Relaxed point defects in SrZnO2 (Pnma)

Each is one defect in a periodic cell, named by the atoms that it adds and removes. Nearby atoms may have rearranged, and its site needn't be the most stable one. Unless it was free, the lattice is the bulk crystal's, which may come from another functional.

Ga in place of one Zn atom (GaO48Sr24Zn23, charge +1), loosely relaxed in r2SCAN:
96
Lattice="-5.8177 -10.0103 0 5.8177 -10.0103 0 -5.8177 0 11.3311" pbc="T T T"
O -1.393 -15.852 0.461
O -1.373 -12.508 0.464
O -1.377 -9.176 0.466
O 4.419 -9.177 0.451
O -1.373 -5.846 0.463
O -1.393 -2.501 0.46
Zn -1.715 -17.521 1.484
Sr 1.118 -15.851 1.489
Zn -1.712 -14.181 1.48
Sr -4.7 -12.514 1.487
Sr 1.121 -12.512 1.49
Zn -1.714 -10.844 1.489
Zn 4.103 -10.842 1.483
Sr -4.697 -9.178 1.483
Sr 1.101 -9.178 1.549
Zn -1.713 -7.509 1.49
Sr 1.12 -5.843 1.489
Zn -1.712 -4.172 1.48
O -3.198 -14.188 2.739
O -3.2 -10.844 2.742
O 2.614 -10.844 2.74
O -3.199 -7.511 2.743
O 2.613 -7.51 2.74
O -3.198 -4.167 2.738
O -0.292 -17.522 2.917
O -0.285 -14.175 2.917
O -6.111 -10.843 2.918
O -0.289 -10.844 2.932
O -0.289 -7.51 2.934
O -0.284 -4.18 2.917
Sr -1.783 -19.186 4.186
Sr -1.783 -15.853 4.18
Zn -4.623 -14.185 4.182
Zn 1.195 -14.181 4.181
Sr -1.793 -12.515 4.178
Zn 1.195 -10.851 4.195
Zn -4.628 -10.843 4.171
Sr -1.803 -9.179 4.179
Zn -4.628 -7.511 4.171
Zn 1.196 -7.504 4.196
Sr -1.793 -5.837 4.178
Sr -1.784 -2.504 4.18
O -4.29 -15.85 5.208
O -4.3 -12.513 5.194
O 1.527 -12.515 5.208
O -4.313 -9.177 5.207
O 1.521 -9.178 5.21
O -4.3 -5.841 5.195
O -1.516 -14.18 6.133
O -1.515 -4.173 6.134
O -7.299 -10.837 6.152
O -1.551 -10.833 6.157
O -7.299 -7.516 6.152
O -1.551 -7.521 6.156
Sr -4.025 -14.183 7.145
Sr -4.032 -10.878 7.099
Sr -4.032 -7.477 7.101
Zn -1.192 -5.839 7.15
Sr -4.024 -4.169 7.146
Sr -4.023 -17.518 7.152
Zn -7.007 -12.52 7.152
Zn -1.192 -12.514 7.151
Zn -7.003 -9.177 7.162
Zn -1.195 -9.177 7.153
Zn -7.007 -5.833 7.151
Sr -4.023 -0.839 7.153
O -5.524 -15.845 8.408
O -5.531 -12.492 8.421
O 0.268 -9.177 8.417
O -5.531 -5.863 8.421
O -5.525 -2.51 8.409
O -5.495 -9.178 8.485
O -2.623 -15.84 8.586
O -8.44 -12.524 8.587
O -2.617 -12.495 8.588
O -8.43 -9.178 8.586
O -2.616 -5.861 8.588
O -2.682 -9.178 8.671
Zn -4.106 -15.832 9.848
Sr -6.934 -14.186 9.847
Zn -4.102 -12.514 9.829
Zn -9.923 -9.177 9.847
Ga -4.138 -9.178 9.799
Zn -4.101 -5.842 9.828
Sr -6.933 -4.169 9.847
Zn -4.105 -2.525 9.848
Sr -7.003 -10.861 9.862
Sr -1.083 -10.859 9.858
Sr -7.003 -7.494 9.861
Sr -1.083 -7.496 9.858
O -4.387 -10.739 10.79
O -4.387 -7.616 10.791
O -4.404 -17.513 10.857
O -4.423 -14.157 10.866
O -10.222 -10.853 10.855
O -4.422 -4.2 10.866

Ga in place of one Zn atom (GaO48Sr24Zn23, charge -1), relaxed in r2SCAN:
96
Lattice="-5.8177 -10.0103 0 5.8177 -10.0103 0 -5.8177 0 11.3311" pbc="T T T"
O -1.387 -15.877 0.451
O -1.508 -12.556 0.477
O -1.491 -9.178 0.482
O 4.649 -9.177 0.496
O -1.508 -5.8 0.477
O -1.387 -2.478 0.451
Zn -1.721 -17.559 1.462
Sr 1.105 -15.858 1.479
Zn -1.759 -14.229 1.475
Sr -4.713 -12.507 1.478
Sr 1.051 -12.54 1.513
Zn -1.755 -10.87 1.466
Zn 4.096 -10.806 1.461
Sr -4.668 -9.178 1.485
Sr 1.039 -9.177 1.474
Zn -1.756 -7.486 1.466
Sr 1.051 -5.815 1.512
Zn -1.76 -4.125 1.474
O 2.601 -10.835 2.718
O 2.601 -7.52 2.718
O -3.226 -14.189 2.751
O -3.219 -10.856 2.759
O -3.219 -7.499 2.759
O -3.226 -4.166 2.751
O -0.308 -17.512 2.943
O -0.324 -14.21 2.934
O -6.125 -10.854 2.943
O -0.319 -10.854 2.916
O -0.319 -7.501 2.916
O -0.324 -4.145 2.934
Sr -1.8 -19.187 4.176
Sr -1.82 -15.863 4.168
Zn -4.647 -14.179 4.187
Zn 1.171 -14.186 4.187
Sr -1.815 -12.524 4.165
Zn -4.647 -10.85 4.197
Zn 1.173 -10.842 4.171
Sr -1.819 -9.177 4.153
Zn -4.647 -7.504 4.198
Zn 1.173 -7.512 4.171
Sr -1.815 -5.831 4.165
Sr -1.821 -2.492 4.167
O -4.295 -15.856 5.191
O -4.296 -12.52 5.208
O 1.523 -12.509 5.191
O -4.308 -9.177 5.21
O 1.52 -9.177 5.193
O -4.296 -5.835 5.208
O -1.53 -14.182 6.114
O -1.454 -10.874 6.06
O -7.312 -10.833 6.131
O -7.312 -7.521 6.13
O -1.454 -7.48 6.061
O -1.53 -4.172 6.114
Sr -3.991 -17.518 7.143
Zn -6.998 -12.517 7.131
Zn -1.183 -12.513 7.132
Zn -1.107 -9.177 7.054
Zn -6.998 -5.837 7.131
Zn -1.183 -5.84 7.132
Sr -3.991 -0.836 7.143
Sr -4.014 -14.183 7.152
Sr -3.996 -10.846 7.158
Zn -6.935 -9.176 7.176
Sr -3.997 -7.509 7.159
Sr -4.014 -4.172 7.152
O -5.518 -15.861 8.392
O -5.517 -12.545 8.372
O -2.559 -9.178 8.371
O 0.344 -9.177 8.382
O -5.517 -5.81 8.372
O -5.517 -2.494 8.391
O -5.44 -9.178 8.488
O -2.611 -15.838 8.57
O -8.429 -12.527 8.57
O -2.612 -12.512 8.598
O -8.4 -9.177 8.566
O -2.612 -5.842 8.599
Zn -4.084 -15.852 9.845
Sr -6.922 -14.188 9.844
Sr -1.075 -10.824 9.814
Zn -9.872 -9.177 9.847
Sr -1.075 -7.531 9.813
Sr -6.921 -4.166 9.844
Zn -4.084 -2.503 9.845
Zn -4.115 -12.522 9.86
Sr -6.94 -10.859 9.854
Sr -6.938 -7.496 9.853
Zn -4.115 -5.832 9.86
Ga -3.9 -9.179 9.989
O -4.386 -17.521 10.854
O -4.45 -14.216 10.866
O -4.729 -11.036 10.938
O -10.204 -10.843 10.854
O -4.728 -7.319 10.938
O -4.45 -4.139 10.866

Ga in place of one Zn atom (GaO48Sr24Zn23, atomic moments summing to 0.6 μB), loosely relaxed in r2SCAN:
96
Lattice="-5.8177 -10.0103 0 5.8177 -10.0103 0 -5.8177 0 11.3311" pbc="T T T"
O -1.381 -15.851 0.463
O -1.375 -12.509 0.464
O -1.382 -9.177 0.468
O 4.442 -9.177 0.456
O -1.375 -5.844 0.464
O -1.381 -2.503 0.462
Zn -1.718 -17.522 1.475
Sr 1.11 -15.851 1.491
Zn -1.718 -14.182 1.473
Sr -4.708 -12.514 1.49
Sr 1.11 -12.512 1.491
Zn -1.72 -10.845 1.482
Zn 4.099 -10.842 1.475
Sr -4.705 -9.178 1.487
Sr 1.092 -9.179 1.549
Zn -1.72 -7.508 1.481
Sr 1.11 -5.842 1.49
Zn -1.718 -4.171 1.473
O -3.201 -14.188 2.741
O -3.203 -10.845 2.744
O 2.612 -10.845 2.742
O -3.202 -7.51 2.745
O 2.612 -7.51 2.741
O -3.202 -4.168 2.74
O -0.295 -17.522 2.923
O -0.29 -14.176 2.923
O -6.113 -10.844 2.924
O -0.294 -10.845 2.936
O -0.294 -7.509 2.936
O -0.289 -4.179 2.922
Sr -1.79 -19.187 4.181
Sr -1.79 -15.853 4.175
Zn -4.627 -14.185 4.186
Zn 1.191 -14.179 4.186
Sr -1.8 -12.515 4.174
Zn -4.63 -10.844 4.179
Zn 1.192 -10.85 4.198
Sr -1.809 -9.178 4.176
Zn -4.63 -7.51 4.178
Zn 1.192 -7.505 4.197
Sr -1.801 -5.838 4.174
Sr -1.791 -2.504 4.174
O -4.294 -15.851 5.21
O -4.301 -12.515 5.198
O 1.524 -12.513 5.21
O -4.313 -9.177 5.211
O 1.517 -9.177 5.211
O -4.301 -5.84 5.199
O -1.518 -14.181 6.115
O -7.311 -10.837 6.131
O -1.547 -10.837 6.134
O -7.311 -7.517 6.131
O -1.547 -7.518 6.133
O -1.518 -4.172 6.115
Zn -7.003 -12.518 7.142
Zn -1.188 -12.515 7.144
Sr -4.023 -10.876 7.116
Zn -1.195 -9.177 7.146
Sr -4.022 -7.48 7.116
Zn -7.004 -5.835 7.142
Zn -1.189 -5.839 7.143
Sr -4.014 -17.52 7.159
Sr -4.016 -14.185 7.153
Zn -6.994 -9.177 7.156
Sr -4.016 -4.169 7.152
Sr -4.014 -0.836 7.159
O -5.518 -15.849 8.403
O -5.524 -12.502 8.411
O 0.276 -9.178 8.41
O -5.524 -5.853 8.41
O -5.517 -2.506 8.404
O -5.486 -9.178 8.479
O -2.616 -15.845 8.584
O -8.433 -12.52 8.585
O -2.611 -12.505 8.583
O -8.422 -9.178 8.585
O -2.611 -5.85 8.583
O -2.674 -9.178 8.656
Sr -6.922 -14.186 9.841
Zn -4.095 -12.517 9.844
Ga -4.126 -9.178 9.833
Zn -4.095 -5.838 9.844
Sr -6.922 -4.169 9.841
Zn -4.098 -15.839 9.857
Sr -6.979 -10.86 9.854
Sr -1.081 -10.858 9.85
Zn -9.918 -9.177 9.852
Sr -6.98 -7.495 9.854
Sr -1.081 -7.497 9.85
Zn -4.097 -2.516 9.857
O -4.413 -10.767 10.819
O -4.413 -7.589 10.819
O -4.415 -17.517 10.87
O -4.434 -14.171 10.878
O -10.232 -10.848 10.869
O -4.433 -4.185 10.878

One interstitial He atom (HeO16Sr8Zn8), relaxed in r2SCAN with the lattice free:
33
Lattice="0 6.6735 0 5.9177 -10.0102 0.0439 -11.9209 30.0307 -11.4417" pbc="T T T"
He -9.111 27.528 -11.146
O -7.409 24.191 -10.846
O -7.071 27.528 -10.814
Sr -4.729 20.855 -9.893
Sr -4.992 17.518 -9.805
Zn -7.631 22.482 -9.826
Zn -7.631 25.9 -9.826
O -3.284 15.881 -8.618
O -3.284 19.155 -8.618
O -6.245 19.172 -8.357
O -6.245 22.537 -8.357
Zn -4.713 15.852 -7.156
Zn -4.713 19.184 -7.156
Sr -1.875 10.844 -7.121
Sr -1.892 14.181 -7.115
O -4.366 14.181 -6.141
O -4.367 17.518 -6.126
O -1.626 9.172 -5.17
O -1.626 12.517 -5.17
Zn -1.287 10.844 -4.155
Sr -4.113 12.509 -4.178
Sr -4.113 15.853 -4.178
Zn -1.275 7.508 -4.142
O 0.23 4.171 -2.936
O 0.244 7.508 -2.924
O -2.7 7.508 -2.68
O -2.706 10.844 -2.707
Zn 1.666 0.834 -1.466
Zn 1.617 4.171 -1.505
Sr -1.146 5.84 -1.445
Sr -1.146 9.175 -1.445
O 1.328 -0.836 -0.472
O 1.328 2.504 -0.472

One interstitial Li atom (LiO32Sr16Zn16), relaxed in r2SCAN with the lattice free:
65
Lattice="5.8783 6.6843 0.0006 -5.8783 6.6843 -0.0006 17.6359 0 11.3867" pbc="T T T"
O -1.346 4.176 0.507
O -1.37 7.508 0.491
O 4.509 7.528 0.491
O -1.373 10.86 0.506
Zn 4.159 2.488 1.502
Sr 1.11 4.176 1.506
Zn -1.725 5.844 1.526
Zn 4.159 5.864 1.502
Sr 1.124 7.516 1.512
Sr 7.002 7.52 1.513
Zn 4.153 9.192 1.526
Sr 1.104 10.86 1.573
O 2.633 2.494 2.746
O 2.633 5.858 2.746
O 8.54 5.857 2.78
O 2.662 9.179 2.78
O 5.588 2.516 3
O 5.588 5.836 3
O -0.289 5.856 2.98
O 5.589 9.18 2.981
Sr 3.867 4.176 4.075
Zn 7.141 2.429 4.213
Sr 9.964 4.176 4.229
Zn 7.141 5.922 4.213
Sr 4.096 7.506 4.224
Sr 9.974 7.53 4.224
Zn 7.074 9.174 4.239
Zn 7.074 12.546 4.239
O 7.544 4.176 5.244
O 7.526 0.807 5.284
O 7.526 7.545 5.284
O 7.451 10.86 5.257
Li 5.857 4.176 5.738
O 4.593 5.716 6.144
O 10.471 9.32 6.145
O 10.277 2.471 6.207
O 10.277 5.881 6.207
Zn 10.625 0.762 7.199
Zn 10.584 4.176 7.205
Sr 13.526 5.841 7.249
Zn 10.625 7.589 7.199
Sr 7.648 9.195 7.248
Sr 7.816 5.888 7.267
Sr 13.695 9.148 7.268
Zn 10.389 10.86 7.425
O 12.087 10.86 8.435
O 12.062 4.176 8.493
O 12.1 7.515 8.489
O 17.978 7.521 8.489
O 15.039 7.459 8.648
O 9.16 7.577 8.647
O 15.024 10.86 8.668
O 14.948 4.176 8.771
Sr 10.66 5.852 9.916
Zn 13.54 7.495 9.936
Zn 19.419 7.541 9.937
Sr 16.539 9.184 9.917
Zn 13.51 10.86 9.915
Sr 16.579 2.492 9.962
Zn 13.454 4.176 9.999
Sr 16.579 5.86 9.962
O 19.059 2.5 10.937
O 19.059 5.852 10.937
O 13.134 5.855 10.982
O 19.013 9.181 10.983

One interstitial B atom (BO32Sr16Zn16, net moment 1 μB), relaxed in r2SCAN with the lattice free:
65
Lattice="5.8503 6.7409 -0.038 -5.8503 6.7409 0.038 17.4771 0 11.2623" pbc="T T T"
O 4.45 7.507 0.43
O -1.4 7.656 0.468
O -1.444 10.952 0.497
B -1.738 4.211 0.697
Sr 6.865 7.6 1.445
Zn 4.084 2.551 1.482
Sr 1.261 4.211 1.491
Zn 4.084 5.872 1.482
Zn -1.91 6.12 1.546
Sr 1.015 7.563 1.483
Zn 3.94 9.043 1.508
Sr 1.101 10.952 1.531
O 2.588 2.526 2.752
O 2.588 5.896 2.752
O 8.378 6.02 2.794
O 2.528 9.144 2.832
O 5.486 2.534 2.926
O -0.365 5.917 2.906
O 5.486 5.889 2.926
O 5.485 9.247 2.868
Sr 9.82 4.211 4.065
Zn 6.97 9.265 4.145
Zn 6.97 12.639 4.145
Zn 6.961 2.496 4.197
Sr 4.001 4.211 4.194
Zn 6.961 5.927 4.197
Sr 3.969 7.56 4.212
Sr 9.82 7.604 4.174
O 7.316 10.952 5.142
O 7.301 4.211 5.158
O 7.28 7.612 5.204
O 13.13 7.552 5.166
O 10.09 2.538 6.071
O 10.09 5.884 6.071
O 10.103 9.262 6.127
O 10.103 12.642 6.127
Zn 10.443 0.883 7.09
Zn 10.427 4.211 7.093
Sr 7.602 5.895 7.133
Sr 13.44 5.888 7.093
Zn 10.443 7.539 7.09
Sr 7.59 9.275 7.131
Sr 13.452 9.268 7.095
Zn 10.426 10.952 7.119
O 11.925 4.211 8.346
O 11.947 7.547 8.335
O 17.797 7.617 8.297
O 11.955 10.952 8.322
O 9.005 7.567 8.536
O 14.855 7.596 8.498
O 14.855 10.952 8.511
O 14.866 4.211 8.563
Sr 16.442 2.421 9.633
Sr 16.442 6.002 9.633
Zn 13.349 4.211 9.805
Sr 10.488 5.866 9.82
Zn 13.398 7.539 9.804
Zn 19.248 7.624 9.766
Sr 16.338 9.297 9.782
Zn 13.358 10.952 9.797
O 18.993 5.933 10.75
O 12.961 5.888 10.816
O 13.142 9.23 10.788
O 18.811 9.276 10.778
O 16.776 4.211 11.195

One interstitial N atom (NO32Sr16Zn16, net moment 1 μB), relaxed in r2SCAN with the lattice free:
65
Lattice="5.8466 6.7132 0.0324 -5.8466 6.7132 -0.0324 -17.477 0 11.2615" pbc="T T T"
O -1.363 0.83 0.46
O -1.368 4.193 0.5
O -1.368 7.551 0.5
O -1.363 10.915 0.46
Zn -1.705 2.488 1.482
Sr -4.71 4.195 1.486
Sr 1.144 4.2 1.514
Zn -1.695 5.872 1.505
Sr -4.71 7.549 1.486
Sr 1.144 7.544 1.514
Zn -1.705 9.256 1.482
Zn -1.696 12.585 1.482
O -3.202 2.494 2.732
O -9.038 5.872 2.704
O -3.212 5.872 2.728
O -3.202 9.25 2.732
O -6.114 2.523 2.887
O -6.12 5.872 2.897
O -6.114 9.222 2.887
O -0.28 5.872 2.98
Sr -1.836 7.623 4.1
Sr -7.682 10.835 4.067
Zn -4.653 2.482 4.186
Sr -7.605 4.214 4.164
Zn -10.465 5.872 4.162
Zn -4.634 5.872 4.187
Sr -7.605 7.531 4.164
Zn -4.653 9.262 4.186
O -10.083 4.197 5.174
O -4.417 4.165 5.181
O -10.083 7.547 5.174
O -4.417 7.579 5.181
O -13.853 5.872 5.657
O -7.341 2.545 6.108
O -7.309 5.872 6.14
O -7.341 9.2 6.108
N -12.69 5.872 6.383
Sr -9.777 2.5 7.129
Sr -15.825 5.872 7.114
Sr -9.777 9.245 7.129
Zn -12.828 10.915 7.12
Zn -12.717 4.025 7.157
Sr -9.838 5.872 7.157
Zn -6.981 7.543 7.152
Zn -12.717 7.72 7.157
O -17.186 7.563 8.363
O -11.339 10.894 8.396
O -11.283 4.123 8.455
O -14.238 4.188 8.512
O -14.238 7.556 8.512
O -11.283 7.621 8.455
O -8.388 7.551 8.595
O -14.235 10.907 8.562
Zn -15.712 0.856 9.833
Zn -15.718 4.19 9.793
Sr -18.595 5.872 9.798
Sr -12.725 5.872 9.768
Zn -15.718 7.554 9.793
Sr -18.565 9.215 9.814
Sr -12.719 9.242 9.847
Zn -15.712 10.888 9.833
O -16.033 2.538 10.842
O -21.884 5.872 10.786
O -16.061 5.872 10.791
O -16.033 9.207 10.842

One interstitial C atom (CO32Sr16Zn16, net moment 2 μB), relaxed in r2SCAN with the lattice free:
65
Lattice="5.8447 6.7169 -0.0243 -5.8448 6.7166 0.0241 17.4873 0.0002 11.2987" pbc="T T T"
O -1.492 4.178 0.496
O -1.493 7.588 0.496
O 4.541 7.573 0.454
O -1.306 10.912 0.479
Zn 4.095 5.884 1.434
Zn 4.101 2.553 1.469
Zn -1.725 5.883 1.492
Sr 6.982 7.541 1.456
Zn 4.102 9.214 1.469
Sr 1.136 10.945 1.48
Sr 1.073 4.128 1.61
Sr 1.072 7.641 1.609
O 2.62 5.884 2.726
O 8.471 5.884 2.727
O 2.635 2.517 2.765
O 2.635 9.251 2.764
O 5.545 2.543 2.933
O 5.549 5.884 2.912
O 5.545 9.225 2.933
O -0.312 5.884 2.964
Sr 9.876 4.207 4.148
Sr 9.876 7.561 4.147
Zn 7.041 2.557 4.183
Sr 4.047 4.214 4.168
Zn 7.042 5.885 4.172
Sr 4.048 7.554 4.169
Zn 7.04 9.211 4.184
Zn 7.046 12.603 4.168
O 7.377 0.851 5.165
O 7.382 4.216 5.201
O 7.381 7.553 5.202
O 7.375 10.919 5.165
O 10.188 2.507 6.084
O 10.18 5.884 6.115
O 10.186 9.26 6.082
O 10.163 12.599 6.136
Zn 10.503 0.852 7.129
Zn 10.519 4.187 7.095
Sr 13.479 5.884 7.107
Zn 10.519 7.582 7.094
Sr 13.508 9.225 7.079
Sr 7.661 9.261 7.103
Zn 10.504 10.911 7.129
Sr 7.653 5.884 7.192
O 11.99 4.206 8.37
O 11.989 7.563 8.37
O 17.829 7.58 8.385
O 11.985 10.905 8.409
O 14.886 4.194 8.539
O 9.098 7.647 8.504
O 14.886 7.574 8.538
O 14.943 10.839 8.48
Zn 19.349 7.735 9.73
Sr 16.449 2.542 9.816
Zn 13.395 4.212 9.811
Sr 10.525 5.884 9.815
Sr 16.241 5.884 9.784
Zn 13.394 7.556 9.811
Sr 16.448 9.227 9.816
Zn 13.504 10.753 9.754
C 19.368 5.885 10.65
O 18.896 2.503 10.829
O 13.085 5.884 10.824
O 18.894 9.267 10.829
O 18.215 5.884 11.268

One interstitial S atom (O32SSr16Zn16), relaxed in r2SCAN with the lattice free:
65
Lattice="5.8752 6.7351 -0.0496 -5.8752 6.7351 0.0496 17.5294 0 11.2455" pbc="T T T"
O 4.499 7.519 0.439
S -2.056 4.208 0.528
O 4.415 4.208 0.503
O -1.376 7.631 0.489
Sr 6.921 7.589 1.439
Zn 4.089 2.527 1.496
Sr 1.286 4.208 1.531
Zn 4.089 5.889 1.496
Sr 1.046 7.561 1.489
Zn 4.021 8.961 1.609
Sr 0.962 10.943 1.567
Zn -1.855 6.19 1.659
O 2.611 2.502 2.782
O 2.611 5.914 2.782
O 8.416 5.986 2.781
O 2.541 9.164 2.831
O 5.506 2.525 2.946
O -0.351 5.911 2.947
O 5.506 5.89 2.946
O 5.524 9.239 2.897
Sr 9.86 4.208 4.086
Zn 7.004 2.494 4.202
Sr 4.016 4.208 4.22
Zn 7.004 5.922 4.202
Sr 9.86 7.604 4.219
Zn 7.014 9.249 4.165
Zn 7.014 12.637 4.165
Sr 3.985 7.547 4.268
O 7.36 10.943 5.145
O 7.345 4.208 5.161
O 7.334 7.599 5.214
O 13.209 7.552 5.164
O 10.135 2.534 6.089
O 10.135 5.881 6.089
O 10.152 9.253 6.129
O 10.152 12.633 6.129
Zn 10.481 0.877 7.117
Zn 10.478 4.208 7.119
Sr 13.493 5.876 7.11
Zn 10.481 7.538 7.117
Sr 13.515 9.259 7.103
Zn 10.469 10.943 7.126
Sr 7.64 5.891 7.153
Sr 7.618 9.274 7.16
O 11.999 7.551 8.339
O 17.874 7.599 8.289
O 12.019 10.943 8.317
O 11.98 4.208 8.365
O 14.919 4.208 8.523
O 14.916 7.57 8.506
O 14.919 10.943 8.51
O 9.04 7.58 8.555
Sr 16.541 2.443 9.628
Sr 16.541 5.972 9.628
Sr 10.521 5.867 9.837
Zn 13.45 7.512 9.81
Zn 19.325 7.638 9.761
Sr 16.396 9.283 9.788
Zn 13.43 10.943 9.814
Zn 13.438 4.208 9.852
O 19.139 5.939 10.746
O 12.922 5.9 10.836
O 13.264 9.212 10.795
O 18.798 9.25 10.786
O 17.011 4.208 11.194

One interstitial P atom (O32PSr16Zn16, net moment 1 μB), relaxed in r2SCAN with the lattice free:
65
Lattice="5.873 6.7583 0.0619 -5.873 6.7584 -0.062 -17.4988 0.0001 11.1934" pbc="T T T"
O -1.353 0.821 0.448
O -1.353 10.985 0.448
O -1.361 4.209 0.502
O -1.361 7.597 0.502
Zn -1.702 2.48 1.465
Sr -4.737 4.215 1.454
Sr 1.161 4.228 1.525
Zn -1.687 5.903 1.492
Sr -4.737 7.592 1.454
Sr 1.161 7.578 1.525
Zn -1.702 9.326 1.465
Zn -1.701 12.661 1.474
O -3.226 2.491 2.681
O -9.08 5.903 2.658
O -3.242 5.903 2.666
O -3.226 9.315 2.681
O -6.137 2.527 2.853
O -6.136 5.903 2.859
O -6.137 9.279 2.853
O -0.274 5.903 2.963
Sr -1.905 7.704 4.017
Sr -7.778 10.86 3.955
Sr -7.616 4.246 4.126
Zn -10.533 5.903 4.15
Sr -7.616 7.56 4.126
Zn -4.679 2.462 4.164
Zn -4.643 5.903 4.165
Zn -4.679 9.344 4.164
O -10.011 4.205 5.114
O -4.45 4.163 5.141
O -10.011 7.601 5.114
O -4.45 7.643 5.141
O -8.171 12.661 5.474
O -7.357 2.628 6.075
P -12.596 5.903 6.092
O -7.28 5.903 6.125
O -7.357 9.178 6.075
Sr -15.852 5.903 7.039
Sr -9.749 2.512 7.076
Zn -12.702 3.892 7.131
Zn -6.928 7.567 7.131
Zn -12.702 7.914 7.131
Sr -9.749 9.295 7.076
Zn -12.801 10.998 7.07
Sr -9.694 5.903 7.157
O -17.191 7.599 8.288
O -11.318 10.966 8.35
O -11.257 4.093 8.419
O -11.257 7.713 8.419
O -14.229 4.18 8.455
O -14.229 7.626 8.455
O -14.218 10.984 8.522
O -8.345 7.581 8.584
Zn -15.722 4.205 9.725
Sr -18.599 5.903 9.732
Sr -12.704 5.903 9.694
Zn -15.722 7.601 9.725
Zn -15.718 0.867 9.772
Sr -18.574 9.253 9.763
Sr -12.701 9.312 9.825
Zn -15.718 10.939 9.772
O -16.063 5.903 10.705
O -16.064 12.661 10.72
O -16.043 2.553 10.776
O -16.043 9.254 10.776

One interstitial Mg atom (MgO32Sr16Zn16), relaxed in r2SCAN with the lattice free:
65
Lattice="5.9391 6.8088 -0.0602 -5.8293 6.7124 0.043 17.5525 0.1299 11.2309" pbc="T T T"
O -1.413 11.011 0.417
O -1.664 4.148 0.522
O -1.4 7.588 0.489
O 4.83 7.715 0.462
Zn 4.073 2.616 1.4
Zn 4.265 6.047 1.438
Sr 7.125 7.634 1.371
Sr 1.251 11 1.431
Zn -1.754 5.867 1.475
Sr 0.968 7.657 1.546
Zn 4.156 9.26 1.459
Sr 0.968 4.098 1.652
O 2.635 5.936 2.61
O 2.63 2.513 2.724
O 8.546 5.966 2.681
O 2.649 9.268 2.701
O 5.543 2.605 2.846
O -0.318 5.899 2.94
O 5.603 5.931 2.887
O 5.571 9.306 2.966
Zn 7.056 2.615 4.09
Sr 4.057 4.253 4.099
Sr 9.92 4.294 4.118
Zn 7.11 5.965 4.118
Sr 9.954 7.67 4.071
Zn 7.133 9.296 4.12
Zn 7.183 12.733 4.061
Sr 4.08 7.623 4.152
O 7.5 11.039 5.049
O 7.383 0.893 5.076
O 7.435 4.27 5.116
O 7.449 7.639 5.141
O 10.263 9.381 5.954
O 10.183 2.586 6.083
O 10.192 5.977 6.081
O 10.281 12.743 6.05
Sr 13.615 9.35 6.944
Sr 13.599 5.999 6.987
Zn 10.583 7.721 7.004
Sr 7.725 9.374 7.02
Zn 10.595 11.023 7.028
Zn 10.538 0.896 7.093
Zn 10.475 4.279 7.098
Sr 7.708 5.972 7.134
O 12.11 7.667 8.23
O 12.095 10.957 8.231
O 12.049 4.305 8.256
O 17.984 7.734 8.3
O 14.974 4.331 8.444
O 15.021 7.706 8.435
O 9.169 7.837 8.402
O 14.997 11.085 8.511
Sr 10.834 6.027 9.645
Zn 19.5 8.026 9.63
Mg 13.415 10.791 9.648
Zn 13.497 4.318 9.715
Sr 16.427 5.997 9.72
Zn 13.544 7.643 9.704
Sr 16.538 9.412 9.707
Sr 16.502 2.65 9.756
O 13.17 5.982 10.729
O 18.913 9.543 10.709
O 13.193 9.223 10.754
O 18.448 5.354 10.853
Zn 20.101 6.183 10.931
